Relaxed structures from a DFT study of interstitial Mg at the threading screw (c-type) dislocation in GaN (P63mc)

They can include metastable forms and reference structures, such as a clean host or a free molecule. Learned potentials proposed many of the starting structures, and made any amorphous part.

The defect in the dipole's cell (Ga336MgN336, charge +1, net moment 1 μB), relaxed in r2SCAN:
673
Lattice="17.5781 -19.2567 2.5678 20.6375 19.2567 -2.5087 0 0 10.3674" pbc="T T T"
N 16.967 10.533 -1.355
N 15.379 13.3 -1.42
N 20.142 10.549 -1.25
N 23.315 10.562 -1.301
N 24.895 13.33 -1.289
N 18.549 13.309 -1.203
N 21.723 13.323 -1.165
N 20.116 16.084 -0.954
N 23.292 16.094 -0.991
Ga 13.75 8.693 -0.934
Ga 26.52 8.734 -0.872
Ga 15.345 11.449 -0.823
Ga 15.343 5.948 -0.669
Ga 24.92 5.99 -0.664
Ga 16.94 8.701 -0.696
Ga 23.328 8.729 -0.663
Ga 24.924 11.48 -0.726
Ga 20.135 8.716 -0.603
Ga 18.536 11.455 -0.631
Ga 21.73 11.47 -0.6
Ga 16.934 14.202 -0.594
Ga 18.539 5.964 -0.516
Ga 21.73 5.979 -0.512
Ga 20.128 14.21 -0.469
Ga 23.321 14.222 -0.51
Ga 16.949 3.215 -0.334
Ga 20.137 3.227 -0.283
Ga 23.319 3.245 -0.345
Ga 18.519 16.953 -0.252
N 4.25 3.24 -0.247
Ga 21.706 16.963 -0.225
Ga 12.193 0.465 0.016
Ga 15.377 0.47 -0.012
Ga 18.555 0.473 -0.001
Ga 21.714 0.484 0.007
Ga 24.834 0.511 -0.022
N 7.495 3.228 0.056
N 32.908 3.37 0.076
N 9.26 0.39 0.232
Ga 2.639 2.287 0.239
Ga 23.361 -2.274 0.366
Ga 5.83 2.285 0.354
Ga 34.476 2.279 0.43
Ga 13.82 -2.277 0.482
Mg 30.201 0.783 0.502
N 9.053 5.946 0.493
N 31.238 5.979 0.544
Ga 26.531 -2.284 0.591
N 29.623 3.18 0.74
N 10.62 8.698 0.68
Ga 24.962 -5.041 0.763
N 8.944 -3.141 0.779
N 10.739 3.211 0.801
N 29.655 8.741 0.764
N 7.429 -5.921 0.927
Ga 12.241 -5.013 0.915
Ga 10.63 -2.237 0.94
Ga 9.051 2.384 0.868
Ga 7.396 5.028 0.869
Ga 32.959 5.169 0.919
N 12.222 5.941 0.96
N 28.047 5.98 0.958
N 13.793 8.693 1.021
N 31.361 -3.158 1.094
Ga 31.459 2.785 1.125
Ga 8.987 7.773 1.139
N 26.481 8.739 1.083
N 15.39 11.439 1.13
Ga 10.65 -7.758 1.158
Ga 28.138 -5.032 1.154
N 24.897 11.5 1.228
N 5.811 -3.162 1.318
N 15.371 5.919 1.287
N 24.897 5.962 1.291
N 16.964 8.686 1.257
N 20.138 8.705 1.35
N 23.312 8.724 1.291
N 18.555 11.46 1.321
Ga 29.738 -7.801 1.42
Ga 9.06 -4.977 1.37
N 13.798 3.136 1.43
N 26.476 3.191 1.356
Ga 10.584 5.021 1.382
Ga 29.677 5.081 1.382
N 18.55 5.933 1.439
N 21.727 5.949 1.442
N 21.725 11.48 1.353
N 16.98 14.217 1.358
N 23.308 14.254 1.445
Ga 7.476 -7.763 1.511
N 34.518 -3.172 1.497
Ga 29.703 -2.258 1.501
Ga 12.164 7.782 1.522
N 20.139 14.236 1.484
Ga 31.325 -5.039 1.638
N 16.968 3.166 1.623
N 23.321 3.189 1.612
Ga 28.107 7.828 1.574
Ga 13.757 10.53 1.624
N 7.16 -0.37 1.663
N 28.134 0.373 1.652
N 20.147 3.182 1.673
Ga 26.519 10.577 1.728
N 18.554 16.996 1.7
N 21.715 17.003 1.728
Ga 5.874 -5.027 1.789
N 4.164 -0.39 1.807
N 32.902 -0.358 1.845
Ga 26.512 5.073 1.846
Ga 15.346 7.78 1.825
Ga 15.368 13.252 1.812
Ga 7.395 -2.25 1.89
N 1.028 -0.409 1.856
N 36.083 -0.406 1.917
N 15.407 0.397 1.943
N 24.941 0.42 1.937
Ga 28.049 2.305 1.931
Ga 13.75 5.026 1.858
Ga 24.924 7.82 1.86
Ga 16.95 10.524 1.876
Ga 23.332 10.564 1.929
Ga 24.927 13.323 1.94
N 29.444 -0.295 1.985
N 12.246 0.29 1.972
N 18.579 0.421 1.954
N 21.756 0.429 1.962
Ga 12.227 2.22 2.047
Ga 18.542 7.79 1.988
Ga 21.735 7.807 2
Ga 20.14 10.544 1.98
Ga 18.547 13.279 2.025
Ga 32.902 -2.289 2.121
Ga 16.946 5.042 2.089
Ga 23.327 5.065 2.089
Ga 21.734 13.302 2.064
Ga 4.249 -2.279 2.189
N 2.623 2.351 2.194
Ga 20.139 5.053 2.158
Ga 23.324 16.058 2.237
N 15.41 -16.021 2.347
N 18.615 -16.021 2.264
N 17.011 -2.333 2.274
N 20.201 -2.323 2.253
N 23.4 -2.326 2.324
Ga 8.803 0.345 2.308
Ga 15.376 2.29 2.31
Ga 24.91 2.318 2.286
N 5.807 2.379 2.303
Ga 20.132 16.038 2.274
N 13.832 -2.357 2.433
Ga 18.555 2.302 2.391
Ga 21.736 2.311 2.391
N 34.44 2.369 2.402
N 17.018 -13.278 2.524
N 20.219 -13.283 2.517
N 18.613 -5.064 2.481
N 21.808 -5.065 2.522
N 18.617 -10.542 2.614
N 17.02 -7.797 2.635
N 20.215 -7.805 2.614
N 15.417 -5.073 2.587
N 26.625 -2.353 2.563
Ga 2.607 0.461 2.594
Ga 5.718 0.474 2.586
N 23.428 -13.293 2.689
N 13.852 -13.216 2.689
N 15.428 -10.518 2.702
N 21.818 -10.548 2.682
N 23.411 -7.808 2.744
N 25.001 -5.064 2.717
Ga 13.84 -0.455 2.75
Ga 26.5 -0.456 2.734
Ga 16.996 -0.449 2.695
Ga 20.166 -0.444 2.695
Ga 23.337 -0.439 2.716
Ga 34.53 0.448 2.694
Ga 37.673 0.453 2.677
Ga 17.03 -16.976 2.821
N 13.815 -7.804 2.809
Ga 31.61 0.765 2.788
N 8.966 2.271 2.825
N 7.424 5.058 2.822
N 25.017 -10.558 2.906
N 12.206 -10.522 2.942
N 12.229 -5.084 2.867
N 10.675 -2.418 2.899
N 32.894 5.164 2.875
N 26.6 -7.81 3.016
Ga 18.608 -3.196 2.973
Ga 21.788 -3.195 3.002
N 31.269 2.666 3.017
Ga 4.208 3.212 2.979
Ga 18.621 -14.219 3.074
Ga 21.799 -14.222 3.15
N 10.608 -7.762 3.115
N 28.197 -5.071 3.11
Ga 15.439 -3.202 3.067
Ga 10.714 -0.532 3.106
N 9.032 7.762 3.096
Ga 15.446 -14.21 3.161
Ga 20.208 -11.465 3.244
Ga 20.204 -5.951 3.177
Ga 17.029 -5.947 3.206
Ga 24.977 -3.187 3.163
Ga 17.03 -11.457 3.254
Ga 18.618 -8.705 3.261
Ga 21.796 -8.711 3.318
Ga 23.381 -5.953 3.297
N 9.007 -4.986 3.331
Ga 7.38 3.178 3.269
N 10.629 4.968 3.343
N 29.62 5.096 3.334
Ga 23.386 -11.473 3.398
Ga 13.861 -11.405 3.421
Ga 15.443 -8.69 3.356
N 29.785 -7.804 3.377
Ga 13.852 -5.96 3.392
Ga 12.299 -3.232 3.367
N 29.923 -2.459 3.447
Ga 33.01 3.34 3.425
Ga 24.972 -8.721 3.524
N 7.431 -7.748 3.468
N 12.206 7.748 3.479
N 28.064 7.821 3.529
Ga 12.241 -8.682 3.591
Ga 26.551 -5.965 3.578
N 31.415 -5.084 3.59
N 13.793 10.521 3.58
Ga 10.652 -11.432 3.725
Ga 10.653 -5.921 3.737
N 5.842 -4.977 3.747
Ga 28.188 -3.244 3.667
Ga 8.981 5.92 3.718
N 26.486 10.576 3.683
Ga 28.151 -8.722 3.849
N 7.426 -2.168 3.849
N 27.986 2.289 3.85
N 13.797 4.984 3.815
N 26.464 5.052 3.8
Ga 31.296 5.989 3.76
N 15.379 7.76 3.781
N 24.897 7.808 3.814
N 16.969 10.53 3.828
N 15.383 13.291 3.764
Ga 9.062 -8.677 3.922
N 18.555 7.777 3.941
Ga 10.573 8.69 3.907
N 20.144 10.547 3.933
N 23.314 10.564 3.883
N 24.895 13.333 3.895
Ga 29.752 -5.976 3.999
Ga 9.078 -3.158 3.984
Ga 29.762 -0.639 4.009
N 12.242 2.177 3.992
Ga 10.564 3.136 3.993
Ga 29.62 3.298 4.007
N 16.968 5.011 4.043
N 23.306 5.04 4.041
N 21.728 7.794 3.953
Ga 29.701 8.744 3.993
N 18.555 13.302 3.977
N 21.724 13.323 4.019
N 33.002 -2.272 4.063
N 4.253 -2.231 4.145
N 20.14 5.027 4.111
Ga 7.476 -5.921 4.155
N 24.874 2.285 4.235
Ga 12.155 5.928 4.188
Ga 28.092 6.011 4.203
N 20.12 16.081 4.23
N 23.292 16.095 4.193
Ga 31.399 -3.305 4.346
N 15.382 2.248 4.264
N 18.557 2.266 4.344
N 21.725 2.276 4.345
Ga 13.751 8.692 4.25
Ga 26.513 8.747 4.314
Ga 15.347 11.443 4.362
Ga 5.895 -3.172 4.543
N 2.647 0.502 4.546
N 5.848 0.536 4.517
Ga 15.343 5.947 4.515
Ga 24.913 5.996 4.522
Ga 16.941 8.698 4.488
Ga 23.325 8.732 4.522
Ga 24.921 11.484 4.458
N 16.971 -0.487 4.649
N 20.149 -0.481 4.648
N 31.352 0.414 4.644
N 34.52 0.493 4.646
N 37.682 0.494 4.63
Ga 26.491 3.263 4.597
Ga 20.135 8.714 4.581
Ga 18.539 11.45 4.552
Ga 21.73 11.47 4.584
Ga 16.943 14.189 4.587
Ga 34.537 -3.245 4.717
N 13.772 -0.505 4.705
N 23.301 -0.482 4.667
N 26.387 -0.488 4.685
Ga 13.741 3.2 4.653
Ga 18.538 5.963 4.668
Ga 21.728 5.979 4.672
Ga 20.129 14.208 4.715
Ga 23.321 14.224 4.674
N 17.013 -16.914 4.779
Ga 23.315 3.246 4.843
N 18.593 -3.222 4.927
Ga 7.505 -0.402 4.902
Ga 28.009 0.489 4.888
N 4.252 3.239 4.936
Ga 16.949 3.214 4.85
Ga 20.137 3.227 4.902
Ga 18.522 16.946 4.934
N 18.611 -14.172 5.027
N 15.388 -3.225 5.023
N 21.793 -3.226 4.958
Ga 4.26 -0.449 5.042
Ga 21.707 16.963 4.958
N 15.418 -14.166 5.117
N 21.804 -14.168 5.103
N 20.206 -5.963 5.13
N 24.994 -3.234 5.121
Ga 1.065 -0.464 5.087
Ga 32.939 -0.536 5.057
N 10.461 -0.403 5.086
N 17.013 -11.432 5.208
N 20.21 -11.438 5.197
N 18.61 -8.698 5.214
N 17.004 -5.956 5.16
Ga 36.104 -0.482 5.151
Ga 12.193 0.465 5.2
Ga 15.378 0.471 5.171
Ga 18.558 0.473 5.183
Ga 21.724 0.483 5.189
Ga 24.862 0.51 5.158
N 7.496 3.227 5.24
N 15.411 -8.681 5.309
N 21.811 -8.708 5.271
N 13.794 -5.95 5.348
N 23.407 -5.973 5.252
N 12.163 -3.199 5.33
N 32.89 3.258 5.344
N 23.41 -11.454 5.351
N 13.824 -11.396 5.374
N 9.26 0.39 5.417
Ga 2.642 2.287 5.423
Ga 18.615 -16.047 5.492
N 12.201 -8.682 5.547
N 25.009 -8.729 5.479
N 26.604 -5.978 5.535
Ga 17.001 -2.278 5.504
Ga 20.185 -2.277 5.481
Ga 23.366 -2.271 5.549
Ga 5.831 2.285 5.538
Ga 15.445 -16.047 5.565
N 28.222 -3.213 5.613
Ga 34.515 2.25 5.641
Ga 20.204 -13.294 5.747
N 10.613 -11.433 5.679
N 10.588 -5.924 5.696
Ga 18.609 -5.028 5.712
Ga 13.82 -2.276 5.665
N 9.053 5.942 5.677
N 31.246 5.975 5.717
Ga 17.033 -13.289 5.754
Ga 18.618 -10.536 5.845
N 28.198 -8.735 5.806
Ga 20.205 -7.785 5.845
Ga 15.425 -5.027 5.818
Ga 21.79 -5.033 5.751
Ga 26.541 -2.277 5.754
Ga 23.38 -13.306 5.916
Ga 13.886 -13.232 5.937
Ga 15.448 -10.512 5.938
Ga 21.796 -10.546 5.911
N 9.02 -8.684 5.877
Ga 17.027 -7.774 5.869
Ga 24.966 -5.039 5.945
Ga 31.303 2.308 5.918
N 29.608 3.22 5.939
N 10.619 8.691 5.863
N 29.661 8.737 5.95
Ga 13.837 -7.772 6.04
Ga 23.386 -7.797 5.973
N 29.793 -5.965 5.956
N 8.944 -3.139 5.963
N 10.739 3.21 5.985
Ga 24.978 -10.565 6.134
N 7.428 -5.917 6.111
Ga 12.241 -5.011 6.099
Ga 10.63 -2.236 6.123
Ga 9.051 2.383 6.052
Ga 7.396 5.027 6.052
Ga 32.908 5.075 6.119
N 12.222 5.938 6.144
Ga 12.248 -10.514 6.17
Ga 26.56 -7.806 6.243
N 28.074 5.969 6.158
N 13.793 8.688 6.205
Ga 10.65 -7.753 6.343
Ga 28.134 -5.048 6.332
N 31.392 -3.181 6.274
Ga 8.985 7.769 6.322
N 26.488 8.734 6.269
N 15.392 11.429 6.315
N 16.966 8.681 6.441
N 24.9 11.498 6.413
N 5.812 -3.16 6.502
N 15.372 5.916 6.471
N 24.907 5.954 6.476
N 20.142 8.7 6.534
N 23.316 8.72 6.476
N 18.56 11.449 6.505
N 21.728 11.478 6.537
N 16.992 14.189 6.539
Ga 29.74 -7.804 6.604
Ga 9.06 -4.974 6.554
Ga 29.698 -2.299 6.61
N 13.798 3.135 6.614
N 26.504 3.167 6.551
Ga 10.584 5.019 6.566
Ga 29.722 5.049 6.57
N 18.552 5.931 6.623
N 21.732 5.946 6.627
N 23.309 14.254 6.629
Ga 7.475 -7.758 6.695
N 34.539 -3.193 6.67
Ga 12.164 7.779 6.706
N 20.141 14.234 6.669
Ga 31.329 -5.05 6.833
N 7.16 -0.369 6.847
N 16.969 3.165 6.807
N 23.331 3.183 6.799
Ga 28.115 7.818 6.758
Ga 13.757 10.524 6.808
N 28.204 0.35 6.85
N 20.15 3.18 6.857
Ga 26.522 10.574 6.912
N 18.549 16.989 6.889
N 21.714 17.003 6.913
Ga 5.874 -5.025 6.973
N 1.026 -0.409 7.042
N 4.164 -0.389 6.992
N 32.929 -0.414 6.996
Ga 13.751 5.024 7.042
Ga 26.529 5.057 7.022
Ga 15.347 7.777 7.009
Ga 24.93 7.814 7.043
Ga 15.37 13.244 6.994
Ga 7.395 -2.249 7.074
N 36.077 -0.415 7.11
N 29.49 -0.346 7.14
N 15.408 0.396 7.127
N 18.579 0.421 7.138
N 21.758 0.427 7.145
N 24.941 0.413 7.117
Ga 28.137 2.287 7.054
Ga 16.952 10.519 7.059
Ga 23.334 10.561 7.113
Ga 24.929 13.322 7.123
N 12.246 0.29 7.155
Ga 12.227 2.219 7.231
Ga 18.544 7.788 7.172
Ga 21.738 7.803 7.184
Ga 20.144 10.539 7.164
Ga 18.554 13.266 7.21
Ga 21.736 13.3 7.248
Ga 32.926 -2.332 7.299
Ga 16.948 5.041 7.273
Ga 20.142 5.052 7.342
Ga 23.334 5.061 7.272
N 18.619 -16.019 7.447
Ga 4.249 -2.278 7.373
N 20.199 -2.324 7.436
N 2.624 2.351 7.378
Ga 23.323 16.058 7.421
N 15.416 -16.02 7.523
N 17.011 -2.333 7.458
N 23.394 -2.329 7.508
Ga 8.803 0.346 7.492
Ga 15.377 2.289 7.494
Ga 24.93 2.312 7.466
N 5.807 2.38 7.487
Ga 20.132 16.038 7.458
N 13.832 -2.358 7.617
Ga 18.557 2.301 7.574
Ga 21.742 2.309 7.574
N 34.469 2.333 7.596
N 17.012 -13.281 7.708
N 20.217 -13.284 7.7
N 18.61 -5.066 7.665
N 21.803 -5.067 7.705
N 26.612 -2.383 7.731
N 18.614 -10.544 7.798
N 17.015 -7.802 7.821
N 20.212 -7.807 7.798
N 15.417 -5.074 7.771
Ga 31.362 0.416 7.757
Ga 2.605 0.461 7.778
Ga 5.717 0.475 7.77
N 13.819 -13.26 7.889
N 23.426 -13.296 7.872
N 21.815 -10.551 7.865
N 15.418 -10.533 7.89
N 23.407 -7.814 7.927
N 24.991 -5.074 7.9
Ga 13.84 -0.455 7.934
Ga 16.996 -0.45 7.879
Ga 26.503 -0.478 7.863
Ga 20.166 -0.445 7.878
Ga 23.337 -0.441 7.9
Ga 34.493 0.425 7.881
Ga 37.664 0.451 7.859
N 31.273 2.331 7.938
Ga 17.037 -16.974 8.004
N 13.815 -7.806 7.993
N 8.966 2.271 8.009
N 7.424 5.058 8.005
N 25.012 -10.568 8.089
N 12.207 -10.525 8.126
N 12.23 -5.085 8.051
N 10.675 -2.419 8.083
N 32.863 5.086 8.061
N 26.587 -7.836 8.197
Ga 18.606 -3.198 8.157
Ga 21.784 -3.197 8.186
Ga 4.208 3.212 8.163
Ga 15.44 -14.217 8.348
Ga 18.618 -14.219 8.258
Ga 21.797 -14.224 8.334
N 10.61 -7.764 8.299
N 28.162 -5.145 8.286
Ga 15.438 -3.204 8.251
Ga 24.964 -3.195 8.346
Ga 10.714 -0.532 8.289
N 9.032 7.762 8.28
Ga 17.026 -11.461 8.439
Ga 20.205 -11.466 8.428
Ga 18.615 -8.708 8.445
Ga 17.026 -5.951 8.391
Ga 20.2 -5.953 8.361
Ga 15.437 -8.7 8.541
Ga 21.791 -8.714 8.502
Ga 23.372 -5.959 8.48
N 9.008 -4.986 8.514
N 29.834 -2.657 8.529
Ga 7.38 3.178 8.453
Ga 32.896 3.197 8.469
N 10.629 4.969 8.527
N 29.659 5.018 8.532
Ga 23.382 -11.478 8.582
Ga 13.846 -11.436 8.606
N 29.784 -7.819 8.56
Ga 13.852 -5.962 8.576
Ga 12.299 -3.233 8.551
Ga 24.962 -8.735 8.709
N 7.434 -7.75 8.652
N 12.206 7.748 8.663
N 28.075 7.795 8.713
Ga 12.242 -8.687 8.775
Ga 26.523 -6.002 8.766
N 31.412 -5.109 8.782
Ga 28.111 -3.336 8.839
N 13.792 10.524 8.764
Ga 10.658 -11.446 8.905
Ga 10.654 -5.923 8.921
N 5.843 -4.977 8.931
Ga 8.981 5.921 8.902
Ga 31.307 5.96 8.946
N 26.49 10.566 8.867
Ga 28.147 -8.73 9.032
N 7.426 -2.168 9.033
N 28.002 2.258 9.021
N 13.797 4.984 8.999
N 26.471 5.04 8.976
N 15.379 7.761 8.965
N 24.9 7.802 8.997
Ga 9.064 -8.682 9.105
Ga 29.561 -0.893 9.057
Ga 29.711 3.187 9.116
N 18.555 7.779 9.125
N 21.729 7.793 9.137
Ga 10.573 8.691 9.091
Ga 29.744 -5.992 9.181
Ga 9.077 -3.159 9.168
N 33.021 -2.359 9.237
N 12.241 2.177 9.176
Ga 10.564 3.136 9.177
N 16.968 5.012 9.226
N 23.31 5.039 9.225
Ga 29.704 8.731 9.175
Ga 7.477 -5.922 9.338
N 4.253 -2.231 9.329
N 20.141 5.028 9.295
N 15.381 2.248 9.448
N 24.882 2.28 9.419
Ga 12.154 5.928 9.371
Ga 28.109 5.975 9.37
Ga 31.369 -3.312 9.517
N 31.258 -0.114 9.544
N 18.557 2.267 9.528
N 21.727 2.276 9.528
Ga 5.895 -3.172 9.727
N 2.641 0.502 9.73
N 5.846 0.536 9.702
N 16.969 -0.488 9.833
N 20.143 -0.483 9.831
N 26.315 -0.533 9.833
N 34.466 0.483 9.839
N 37.666 0.493 9.813
Ga 13.741 3.2 9.836
Ga 26.508 3.258 9.765
Ga 34.545 -3.28 9.904
N 13.771 -0.506 9.889
N 23.283 -0.486 9.851
N 17.015 -16.916 9.961
Ga 27.872 0.46 9.995
N 18.591 -3.224 10.111
N 21.79 -3.228 10.142
Ga 7.504 -0.402 10.086
N 18.609 -14.174 10.212
N 15.387 -3.227 10.207
Ga 32.912 -0.594 10.211
Ga 4.257 -0.449 10.225
N 15.415 -14.179 10.302
N 21.803 -14.168 10.286
N 17.002 -5.96 10.344
N 20.204 -5.965 10.314
N 24.99 -3.24 10.307
Ga 1.056 -0.463 10.269
Ga 36.081 -0.479 10.327
N 10.46 -0.403 10.27
N 17.01 -11.437 10.392
N 20.209 -11.439 10.381
N 18.608 -8.7 10.397
N 23.405 -5.976 10.435
N 23.409 -11.454 10.535
N 15.407 -8.692 10.493
N 21.809 -8.71 10.455
N 13.793 -5.955 10.532
N 12.162 -3.2 10.514
N 13.812 -11.426 10.557
Ga 18.614 -16.049 10.676
N 12.2 -8.692 10.732
N 25.009 -8.729 10.665
N 26.603 -5.976 10.725
Ga 17 -2.279 10.688
Ga 20.183 -2.278 10.665
Ga 15.441 -16.058 10.757
N 28.221 -3.196 10.807
Ga 17.027 -13.294 10.937
Ga 20.202 -13.295 10.93
N 10.614 -11.458 10.864
N 10.588 -5.928 10.88
Ga 18.607 -5.03 10.896
Ga 21.788 -5.035 10.936
Ga 18.614 -10.538 11.029
N 28.196 -8.735 10.99
Ga 20.204 -7.787 11.028
Ga 15.424 -5.029 11.002
Ga 13.859 -13.278 11.102
Ga 23.38 -13.306 11.1
Ga 15.437 -10.527 11.117
Ga 21.795 -10.546 11.095
N 9.021 -8.694 11.061
Ga 17.023 -7.779 11.051
N 29.788 -5.962 11.139
Ga 13.835 -7.777 11.224
Ga 23.384 -7.798 11.157
Ga 24.978 -10.564 11.319
Ga 12.246 -10.528 11.351
Ga 26.561 -7.803 11.43
